Relaxed structures from a DFT study of Al(C2H5)3 adsorbed on Al/Ni-terminated NiAl(110) precovered with 3.0 (Cp) per nm²

They can include metastable forms and reference structures, such as a clean host or a free molecule. Learned potentials proposed many of the starting structures, and made any amorphous part.

A slab (Al57C31H40Ni56), relaxed in rev-vdW-DF2 with the first 56 atoms held:
184
Lattice="14.112 0 0 -4.704 11.6418 0 0 0 27.5" pbc="T T F"
Ni 0 0 6
Ni 7.056 0 6
Al 4.704 0.832 6
Al 11.76 0.832 6
Ni 2.352 1.663 6
Ni 9.408 1.663 6
Al 0 2.495 6
Al 7.056 2.495 6
Ni 4.704 3.326 6
Ni 11.76 3.326 6
Al 2.352 4.158 6
Al 9.408 4.158 6
Ni 0 4.989 6
Ni 7.056 4.989 6
Al -2.352 5.821 6
Al 4.704 5.821 6
Ni 2.352 6.652 6
Ni 9.408 6.652 6
Al 0 7.484 6
Al 7.056 7.484 6
Ni -2.352 8.316 6
Ni 4.704 8.316 6
Al 2.352 9.147 6
Al 9.408 9.147 6
Ni 0 9.979 6
Ni 7.056 9.979 6
Al -2.352 10.81 6
Al 4.704 10.81 6
Ni 3.528 0 8.037
Ni 10.584 0 8.037
Al 1.176 0.832 8.037
Al 8.232 0.832 8.037
Ni 5.88 1.663 8.037
Ni 12.936 1.663 8.037
Al 3.528 2.495 8.037
Al 10.584 2.495 8.037
Ni 1.176 3.326 8.037
Ni 8.232 3.326 8.037
Al -1.176 4.158 8.037
Al 5.88 4.158 8.037
Ni 3.528 4.989 8.037
Ni 10.584 4.989 8.037
Al 1.176 5.821 8.037
Al 8.232 5.821 8.037
Ni -1.176 6.652 8.037
Ni 5.88 6.652 8.037
Al 3.528 7.484 8.037
Al 10.584 7.484 8.037
Ni 1.176 8.316 8.037
Ni 8.232 8.316 8.037
Al -1.176 9.147 8.037
Al 5.88 9.147 8.037
Ni -3.528 9.979 8.037
Ni 3.528 9.979 8.037
Al 1.176 10.81 8.037
Al 8.232 10.81 8.037
Ni 2.357 1.65 10.014
Al 0.018 2.502 10
Al 7.066 2.479 10.024
Al 9.412 4.155 9.997
Ni 9.388 6.678 10.025
Ni 4.708 8.264 10.023
Al 2.363 9.138 9.992
Al 4.677 0.804 10.071
Al 11.745 0.836 10.073
Ni 9.415 1.643 10.12
Ni 4.717 3.335 10.083
Ni 11.774 3.34 10.055
Al 2.371 4.161 10.084
Ni -0.004 4.994 10.131
Ni 7.021 4.992 10.075
Al -2.329 5.828 10.063
Al 4.698 5.8 10.134
Ni 2.348 6.624 10.09
Al -0.01 7.463 10.055
Al 7.052 7.485 10.078
Ni -2.364 8.325 10.074
Al 9.405 9.157 10.121
Ni 0.044 10.002 10.055
Ni 7.091 9.993 10.12
Al -2.335 10.815 10.11
Al 4.713 10.812 10.051
Ni 2.348 11.614 10.055
Ni 9.41 11.621 10.069
Ni 5.887 1.633 11.905
Ni 12.999 1.73 11.909
Ni 8.292 3.299 11.914
Ni 10.551 4.963 11.92
Ni 1.232 8.351 11.905
Ni 3.476 9.942 11.921
Ni 1.143 3.315 11.962
Al -1.093 9.138 11.999
Al 5.819 9.166 12.014
Ni 10.51 0.026 12.075
Al 1.178 0.863 12.073
Al 3.506 2.479 12.079
Al 8.267 5.758 12.052
Ni -1.178 6.66 12.118
Ni 5.902 6.683 12.135
Al 10.571 7.44 12.056
Al 3.511 7.522 12.107
Ni 8.176 8.257 12.129
Ni -3.428 9.924 12.142
Ni 3.579 0.001 12.181
Al 8.175 0.836 12.212
Al 10.618 2.526 12.194
Al 5.958 4.041 12.174
Al -1.192 4.137 12.215
Ni 3.462 5.006 12.184
Al 1.151 5.821 12.205
Al 8.206 10.914 12.151
Al 1.215 10.806 12.329
C 9.094 8.101 14.034
C 10.357 8.883 14.015
C 6.142 5.917 14.145
C 3.796 6.008 14.089
C 5.033 6.82 14.078
C 8.008 9.034 14.117
C -4.108 10.278 14.098
C 5.642 4.543 14.217
C 4.182 4.628 14.176
C 8.544 10.403 14.169
C -0.793 10.852 14.247
C 10.3 0.226 14.256
C -0.966 6.518 14.267
H -1.479 10.008 14.313
H 6.072 10.907 14.434
C 8.895 0.434 14.506
C 10.944 1.492 14.497
H 12.023 1.641 14.529
H 11.435 5.096 14.548
C -1.6 5.253 14.545
H 7.119 6.196 14.539
C 0.443 6.325 14.545
H 9.065 7.104 14.478
H -1.44 7.472 14.495
H 5.046 7.826 14.501
H -2.875 8.502 14.535
H 7.041 8.769 14.547
C 3.505 0.549 14.558
H 2.486 0.924 14.565
H 3.534 3.86 14.598
H 2.89 6.382 14.558
H 1.138 7.159 14.642
H -3.465 11.005 14.591
H 3.472 11.262 14.594
C 0.59 10.711 14.692
C 8.698 1.786 14.845
C 9.954 2.438 14.832
H 6.153 3.789 14.818
H 1.088 9.751 14.828
H 8.11 11.142 14.847
C -0.612 4.325 14.914
C 0.642 4.989 14.932
H 7.744 2.262 15.059
H 10.118 3.489 15.06
C 4.587 1.184 15.243
H -0.768 3.28 15.168
H 1.585 4.525 15.209
C 5.666 0.274 15.308
H 4.651 2.245 15.485
H 0.823 1.436 15.696
H 6.615 0.472 15.797
H -1.987 10.077 16.678
C 0.808 1.453 16.801
H 2.387 2.95 16.93
H 0.589 0.424 17.132
H -0.058 2.075 17.089
H 6.293 2.767 17.079
H 0.448 9.432 17.203
Al 3.709 0.731 17.417
C 2.134 1.972 17.383
C -1.467 10.44 17.585
H 5.02 3.554 18.027
C -0.343 9.464 17.969
C 5.815 2.79 18.074
H -0.7 8.429 18.109
H -2.249 10.411 18.371
H 6.081 0.669 18.468
C 5.262 1.412 18.468
H 1.977 2.208 18.455
H 6.58 3.166 18.774
H 0.146 9.766 18.91
H 4.917 1.454 19.52

A slab (Al57C31H40Ni56), relaxed in rev-vdW-DF2 with the first 56 atoms held:
184
Lattice="14.112 0 0 -4.704 11.6418 0 0 0 27.5" pbc="T T F"
Ni 0 0 6
Ni 7.056 0 6
Al 4.704 0.832 6
Al 11.76 0.832 6
Ni 2.352 1.663 6
Ni 9.408 1.663 6
Al 0 2.495 6
Al 7.056 2.495 6
Ni 4.704 3.326 6
Ni 11.76 3.326 6
Al 2.352 4.158 6
Al 9.408 4.158 6
Ni 0 4.989 6
Ni 7.056 4.989 6
Al -2.352 5.821 6
Al 4.704 5.821 6
Ni 2.352 6.652 6
Ni 9.408 6.652 6
Al 0 7.484 6
Al 7.056 7.484 6
Ni -2.352 8.316 6
Ni 4.704 8.316 6
Al 2.352 9.147 6
Al 9.408 9.147 6
Ni 0 9.979 6
Ni 7.056 9.979 6
Al -2.352 10.81 6
Al 4.704 10.81 6
Ni 3.528 0 8.037
Ni 10.584 0 8.037
Al 1.176 0.832 8.037
Al 8.232 0.832 8.037
Ni 5.88 1.663 8.037
Ni 12.936 1.663 8.037
Al 3.528 2.495 8.037
Al 10.584 2.495 8.037
Ni 1.176 3.326 8.037
Ni 8.232 3.326 8.037
Al -1.176 4.158 8.037
Al 5.88 4.158 8.037
Ni 3.528 4.989 8.037
Ni 10.584 4.989 8.037
Al 1.176 5.821 8.037
Al 8.232 5.821 8.037
Ni -1.176 6.652 8.037
Ni 5.88 6.652 8.037
Al 3.528 7.484 8.037
Al 10.584 7.484 8.037
Ni 1.176 8.316 8.037
Ni 8.232 8.316 8.037
Al -1.176 9.147 8.037
Al 5.88 9.147 8.037
Ni -3.528 9.979 8.037
Ni 3.528 9.979 8.037
Al 1.176 10.81 8.037
Al 8.232 10.81 8.037
Ni 9.451 1.696 10.043
Al -0.014 2.488 10.032
Ni 11.779 3.331 10.039
Ni -0.027 5.001 10.004
Al -0.031 7.485 10.008
Al 7.05 7.477 10.027
Ni -2.376 8.302 10.008
Al 9.397 9.15 9.992
Ni 7.019 9.985 10.027
Ni 0.01 0.023 10.053
Ni 7.06 -0.001 10.146
Al 4.709 0.814 10.133
Al 11.763 0.842 10.092
Ni 2.33 1.633 10.099
Al 7.043 2.502 10.051
Ni 4.684 3.291 10.054
Al 2.357 4.185 10.051
Al 9.458 4.216 10.114
Ni 7.102 5.019 10.086
Al 4.659 5.802 10.074
Al 11.72 5.809 10.119
Ni 9.394 6.649 10.072
Ni 2.356 6.678 10.087
Ni 4.683 8.339 10.071
Al 2.373 9.16 10.085
Ni 0.009 9.997 10.088
Al -2.338 10.809 10.053
Al 4.723 10.843 10.095
Ni 1.174 3.32 11.899
Ni 8.229 3.395 11.937
Ni 5.867 6.646 11.909
Ni 1.102 8.271 11.903
Ni 8.246 8.3 11.908
Ni -3.585 9.979 11.904
Al 5.846 4.176 12.027
Ni -1.183 6.686 12.021
Al 8.209 10.758 12.01
Al 8.268 0.942 12.051
Ni 12.956 1.704 12.062
Al 3.516 2.472 12.064
Al 10.593 2.635 12.095
Al -1.138 4.216 12.088
Al 1.128 5.829 12.073
Al 10.555 7.546 12.107
Al -1.226 9.118 12.092
Al 5.951 9.074 12.147
Ni 3.631 9.973 12.078
Ni -1.329 11.627 12.136
Ni 10.6 0.17 12.177
Al 1.098 0.807 12.231
Ni 5.94 1.713 12.153
Ni 3.442 4.944 12.172
Al 3.521 7.471 12.247
Al 1.227 10.703 12.171
Ni 10.716 5.105 12.502
Al 8.228 5.863 12.518
H 12.982 1.603 13.842
C 3.666 1.003 14.008
C 4.926 1.788 14.039
C 2.497 5.73 14.005
H 6.354 5.974 14.025
C 4.706 11.585 14.041
C -0.03 1.405 14.072
H 1.393 5.702 14.129
C 4.151 10.222 14.108
C -0.684 11.253 14.11
C 6.008 0.861 14.155
C 0.775 11.136 14.198
Al -2.18 6.54 14.321
C 6.129 11.516 14.272
H 8.849 0.819 14.384
C 5.291 9.372 14.431
H 2.758 1.386 14.478
H 4.973 2.784 14.478
H 7.109 3.411 14.496
H 2.855 3.591 14.537
H 9.501 4.577 14.486
C 7.327 5.676 14.483
C 6.445 10.142 14.545
H 11.436 0.7 14.637
H 6.955 1.138 14.615
H 0.452 3.553 14.584
C 3.223 4.611 14.566
C 10.568 4.809 14.582
C 3.138 6.943 14.551
H 2.616 7.896 14.632
H 9.812 8.124 14.611
H 5.238 8.31 14.634
H 3.182 10.044 14.58
H -1.356 10.52 14.56
H 9.374 10.825 14.599
H -2.839 9.07 14.704
C 0.557 2.502 14.846
H 10.919 2.682 14.816
H 7.433 9.762 14.801
H 1.221 10.375 14.845
C 0.251 0.199 14.866
H 0.483 7.911 14.885
C 10.829 8.116 15.046
C 7.345 4.317 15.053
C 11.237 3.629 15.285
H 12.336 3.649 15.261
H 10.462 5.646 15.319
C 4.19 5.107 15.458
H -0.06 5.419 15.471
C 4.125 6.505 15.461
H 7.757 7.632 15.544
C 7.717 6.545 15.594
C -0.734 6.268 15.675
C 0.077 7.562 15.852
C 0.979 0.564 15.981
C 1.157 1.988 15.976
H 4.881 4.513 16.054
H 4.742 7.138 16.097
H -0.551 8.381 16.236
H 10.932 3.582 16.346
C 7.756 4.388 16.362
H 0.925 7.444 16.548
H -1.235 6.009 16.628
C 10.717 8.12 16.581
H 1.683 2.565 16.737
C 7.978 5.771 16.7
H -3.341 11.521 16.737
H 10.023 8.903 16.938
H 7.914 3.543 17.033
H 10.338 7.163 16.97
H -2.425 8.303 17.065
H 8.298 6.134 17.677

A slab (Al57C31H40Ni56), relaxed in rev-vdW-DF2 with the first 56 atoms held:
184
Lattice="14.112 0 0 -4.704 11.6418 0 0 0 27.5" pbc="T T F"
Ni 0 0 6
Ni 7.056 0 6
Al 4.704 0.832 6
Al 11.76 0.832 6
Ni 2.352 1.663 6
Ni 9.408 1.663 6
Al 0 2.495 6
Al 7.056 2.495 6
Ni 4.704 3.326 6
Ni 11.76 3.326 6
Al 2.352 4.158 6
Al 9.408 4.158 6
Ni 0 4.989 6
Ni 7.056 4.989 6
Al -2.352 5.821 6
Al 4.704 5.821 6
Ni 2.352 6.652 6
Ni 9.408 6.652 6
Al 0 7.484 6
Al 7.056 7.484 6
Ni -2.352 8.316 6
Ni 4.704 8.316 6
Al 2.352 9.147 6
Al 9.408 9.147 6
Ni 0 9.979 6
Ni 7.056 9.979 6
Al -2.352 10.81 6
Al 4.704 10.81 6
Ni 3.528 0 8.037
Ni 10.584 0 8.037
Al 1.176 0.832 8.037
Al 8.232 0.832 8.037
Ni 5.88 1.663 8.037
Ni 12.936 1.663 8.037
Al 3.528 2.495 8.037
Al 10.584 2.495 8.037
Ni 1.176 3.326 8.037
Ni 8.232 3.326 8.037
Al -1.176 4.158 8.037
Al 5.88 4.158 8.037
Ni 3.528 4.989 8.037
Ni 10.584 4.989 8.037
Al 1.176 5.821 8.037
Al 8.232 5.821 8.037
Ni -1.176 6.652 8.037
Ni 5.88 6.652 8.037
Al 3.528 7.484 8.037
Al 10.584 7.484 8.037
Ni 1.176 8.316 8.037
Ni 8.232 8.316 8.037
Al -1.176 9.147 8.037
Al 5.88 9.147 8.037
Ni -3.528 9.979 8.037
Ni 3.528 9.979 8.037
Al 1.176 10.81 8.037
Al 8.232 10.81 8.037
Ni 2.359 1.652 10.015
Al 0.02 2.501 10
Al 7.064 2.481 10.024
Al 9.412 4.156 9.997
Ni 9.389 6.68 10.023
Ni 4.71 8.267 10.025
Al 2.36 9.137 9.995
Al 4.676 0.804 10.068
Al 11.743 0.836 10.071
Ni 9.413 1.644 10.119
Ni 4.716 3.337 10.084
Ni 11.775 3.341 10.055
Al 2.372 4.162 10.083
Ni -0.004 4.99 10.129
Ni 7.021 4.994 10.075
Al -2.328 5.828 10.063
Al 4.7 5.803 10.134
Ni 2.349 6.626 10.09
Al -0.01 7.46 10.06
Al 7.055 7.488 10.082
Ni -2.364 8.326 10.071
Al 9.406 9.157 10.122
Ni 0.039 9.998 10.054
Ni 7.09 9.994 10.116
Al -2.334 10.814 10.108
Al 4.711 10.812 10.051
Ni 2.345 11.614 10.055
Ni 9.412 11.62 10.071
Ni 5.882 1.633 11.903
Ni 13 1.728 11.905
Ni 8.293 3.301 11.913
Ni 10.553 4.962 11.918
Ni 1.228 8.352 11.914
Ni 3.471 9.943 11.923
Ni 1.146 3.314 11.96
Al -1.097 9.122 12.007
Al 5.822 9.17 12.016
Ni 10.504 0.029 12.073
Al 1.181 0.864 12.076
Al 3.509 2.478 12.085
Al 8.269 5.761 12.053
Ni -1.181 6.634 12.126
Ni 5.907 6.693 12.137
Al 10.574 7.437 12.057
Al 3.509 7.523 12.107
Ni 8.194 8.259 12.138
Ni -3.428 9.933 12.138
Al 8.2 10.917 12.147
Al 8.168 0.836 12.206
Al 10.618 2.523 12.188
Al 5.957 4.043 12.173
Al -1.189 4.129 12.225
Ni 3.467 5.007 12.179
Al 1.154 5.82 12.2
Ni -1.125 11.637 12.174
Al 1.206 10.807 12.325
C 9.14 8.132 14.046
C 10.384 8.944 14.029
C 6.145 5.931 14.145
C 3.797 6.011 14.084
C 5.031 6.828 14.078
C 8.031 9.039 14.122
C -4.115 10.329 14.095
C 4.191 4.631 14.166
C 5.652 4.555 14.214
C 8.535 10.42 14.165
C 10.286 0.261 14.259
C -1.006 6.395 14.279
H -1.576 10.172 14.324
C -0.841 10.973 14.284
H 6.091 10.958 14.433
C 8.872 0.415 14.487
C 10.88 1.549 14.509
H 7.12 6.216 14.541
H 9.13 7.136 14.492
H -1.567 7.305 14.488
H 5.038 7.834 14.501
H -2.833 8.588 14.543
H 2.548 1.122 14.638
H 11.952 1.738 14.561
H 3.55 3.857 14.586
H 11.508 4.852 14.583
C -1.541 5.083 14.564
C 0.411 6.315 14.563
H 2.889 6.382 14.551
H 1.052 7.193 14.634
H 7.071 8.755 14.557
H -3.488 11.088 14.56
H 3.477 11.219 14.563
C 3.538 0.673 14.666
C 0.528 10.73 14.726
C 8.618 1.762 14.816
C 9.85 2.458 14.827
H 6.165 3.803 14.817
H 0.977 9.741 14.812
H 8.085 11.155 14.838
H 7.643 2.199 15.014
C -0.485 4.243 14.952
C 0.712 5.001 14.96
H 9.966 3.515 15.051
H -0.556 3.188 15.211
H 1.686 4.616 15.248
C 5.681 0.24 15.379
C 4.658 1.222 15.351
H 4.789 2.269 15.628
H 6.641 0.357 15.871
H 1.972 2.531 16.397
H -0.904 9.284 16.563
H -2.925 10.842 16.779
H 3.937 4.097 17.047
H 6.661 2.123 17.395
C 2.455 2.499 17.395
Al 3.623 0.872 17.506
C -1.416 9.458 17.523
H 2.373 4.702 17.625
C -2.132 10.818 17.552
C 3.087 3.864 17.712
H -2.103 8.608 17.684
H 1.613 2.326 18.093
H -0.641 9.394 18.303
C 6.265 2.093 18.424
H -2.691 10.9 18.507
H 1.096 11.613 18.514
C 5.273 0.937 18.627
H 5.795 3.071 18.61
H 3.483 3.888 18.739
H 7.141 2.025 19.091
H 4.927 0.944 19.68

A slab (Al57C31H40Ni56), relaxed in rev-vdW-DF2 with the first 56 atoms held:
184
Lattice="14.112 0 0 -4.704 11.6418 0 0 0 27.5" pbc="T T F"
Ni 0 0 6
Ni 7.056 0 6
Al 4.704 0.832 6
Al 11.76 0.832 6
Ni 2.352 1.663 6
Ni 9.408 1.663 6
Al 0 2.495 6
Al 7.056 2.495 6
Ni 4.704 3.326 6
Ni 11.76 3.326 6
Al 2.352 4.158 6
Al 9.408 4.158 6
Ni 0 4.989 6
Ni 7.056 4.989 6
Al -2.352 5.821 6
Al 4.704 5.821 6
Ni 2.352 6.652 6
Ni 9.408 6.652 6
Al 0 7.484 6
Al 7.056 7.484 6
Ni -2.352 8.316 6
Ni 4.704 8.316 6
Al 2.352 9.147 6
Al 9.408 9.147 6
Ni 0 9.979 6
Ni 7.056 9.979 6
Al -2.352 10.81 6
Al 4.704 10.81 6
Ni 3.528 0 8.037
Ni 10.584 0 8.037
Al 1.176 0.832 8.037
Al 8.232 0.832 8.037
Ni 5.88 1.663 8.037
Ni 12.936 1.663 8.037
Al 3.528 2.495 8.037
Al 10.584 2.495 8.037
Ni 1.176 3.326 8.037
Ni 8.232 3.326 8.037
Al -1.176 4.158 8.037
Al 5.88 4.158 8.037
Ni 3.528 4.989 8.037
Ni 10.584 4.989 8.037
Al 1.176 5.821 8.037
Al 8.232 5.821 8.037
Ni -1.176 6.652 8.037
Ni 5.88 6.652 8.037
Al 3.528 7.484 8.037
Al 10.584 7.484 8.037
Ni 1.176 8.316 8.037
Ni 8.232 8.316 8.037
Al -1.176 9.147 8.037
Al 5.88 9.147 8.037
Ni -3.528 9.979 8.037
Ni 3.528 9.979 8.037
Al 1.176 10.81 8.037
Al 8.232 10.81 8.037
Al 11.781 0.806 10
Ni 2.365 1.641 10.04
Ni 9.413 1.67 10.048
Al 0.005 2.466 9.991
Ni 11.73 3.319 10.016
Al 0.002 7.465 10.039
Al 7.097 7.483 10.02
Ni -2.328 8.303 10.042
Al 9.436 9.153 10.043
Ni 0.001 9.976 10.048
Al -2.372 10.786 10.039
Al 4.708 10.773 10.046
Ni -4.69 11.63 10.04
Al 4.733 0.811 10.083
Al 7.088 2.472 10.106
Ni 4.739 3.271 10.138
Al 2.392 4.128 10.055
Al 9.426 4.168 10.127
Ni 0.045 4.995 10.052
Ni 7.09 4.967 10.103
Al -2.317 5.823 10.07
Al 4.697 5.762 10.055
Ni 9.442 6.627 10.116
Ni 4.721 8.277 10.085
Al 2.37 9.114 10.06
Ni 7.072 9.962 10.058
Ni 2.348 11.593 10.132
Ni 2.355 6.612 10.153
Ni 12.958 1.619 11.912
Ni 1.143 3.248 11.89
Ni 5.934 6.636 11.864
Ni 1.156 8.282 11.937
Ni -1.247 11.606 11.929
Ni 5.952 11.609 11.905
Al -1.154 4.054 11.976
Ni 8.276 8.341 11.953
Ni 3.559 9.934 12
Al 8.276 0.742 12.126
Ni 5.928 1.621 12.058
Al 10.669 2.386 12.074
Ni 8.365 3.219 12.138
Ni 3.49 4.952 12.053
Ni 10.729 5.078 12.109
Ni -1.083 6.649 12.076
Al 10.62 7.553 12.107
Al -1.199 9.156 12.109
Ni -3.547 9.99 12.071
Al 1.156 0.8 12.22
Al 3.517 2.435 12.232
Al 5.897 4.13 12.185
Al 1.151 5.746 12.249
Al 8.215 5.887 12.204
Al 3.589 7.436 12.207
Al 5.946 9.081 12.236
Al 1.146 10.745 12.241
Al 8.258 10.801 12.195
H 5.87 1.84 13.845
H 3.454 10.159 13.783
H 3.331 5.23 13.859
H -1.325 6.261 13.875
C 4.106 9.244 13.919
C 6.354 0.832 14.03
C 9.761 3.217 14.014
C 3.985 4.322 14.009
C 8.462 3.841 14.13
C 10.781 4.277 14.058
C -0.222 6.248 14.116
C 8.654 5.283 14.23
C 10.094 5.523 14.164
H -0.269 11.387 14.35
H 9.978 2.235 14.444
H 0.14 4.003 14.369
H 2.459 7.826 14.422
C 3.534 8.012 14.412
H 1.024 1.688 14.481
H 11.783 4.096 14.451
H 5.891 5.388 14.5
H 10.554 6.435 14.547
C 5.409 9.365 14.518
H 5.992 10.288 14.518
C 0.814 11.374 14.48
H 2.357 2.887 14.557
C 3.411 3.142 14.613
H 7.607 3.344 14.578
C 5.302 4.474 14.588
C 0.364 5.024 14.68
H -1.398 9.958 14.663
C 7.574 0.731 14.78
H 8.383 1.449 14.792
H 12.663 1.403 14.763
Al -3.932 10.632 14.782
H 8.008 5.902 14.855
H -0.077 8.355 14.881
C 0.229 7.32 14.986
H 8.667 7.795 15.042
H -2.411 8.604 15.107
C 0.64 0.973 15.229
C 4.453 7.456 15.341
C -2.243 9.678 15.31
C 5.585 8.265 15.396
C 1.515 10.677 15.491
C 13.346 1.43 15.634
C 4.317 2.652 15.57
C 5.461 3.467 15.565
H 7.737 10.047 15.681
C 2.765 11.285 15.665
C 1.134 5.378 15.782
H 4.282 6.556 15.929
C 8.773 9.764 15.915
H -0.778 2.462 16.03
C 1.033 6.785 15.977
H 6.454 8.097 16.023
C 8.918 8.25 16.014
H 1.336 1.064 16.09
H 1.139 9.824 16.052
H 4.158 1.786 16.212
H 6.319 3.341 16.224
H 9.949 7.952 16.261
H 12.909 0.779 16.407
H 1.702 4.686 16.403
H 3.539 10.961 16.36
H 1.532 7.346 16.767
H 8.274 7.78 16.782
C -1.881 9.88 16.788
H 8.981 10.229 16.901
H -1.589 10.924 16.992
H -1.043 9.238 17.114
H -2.731 9.65 17.45
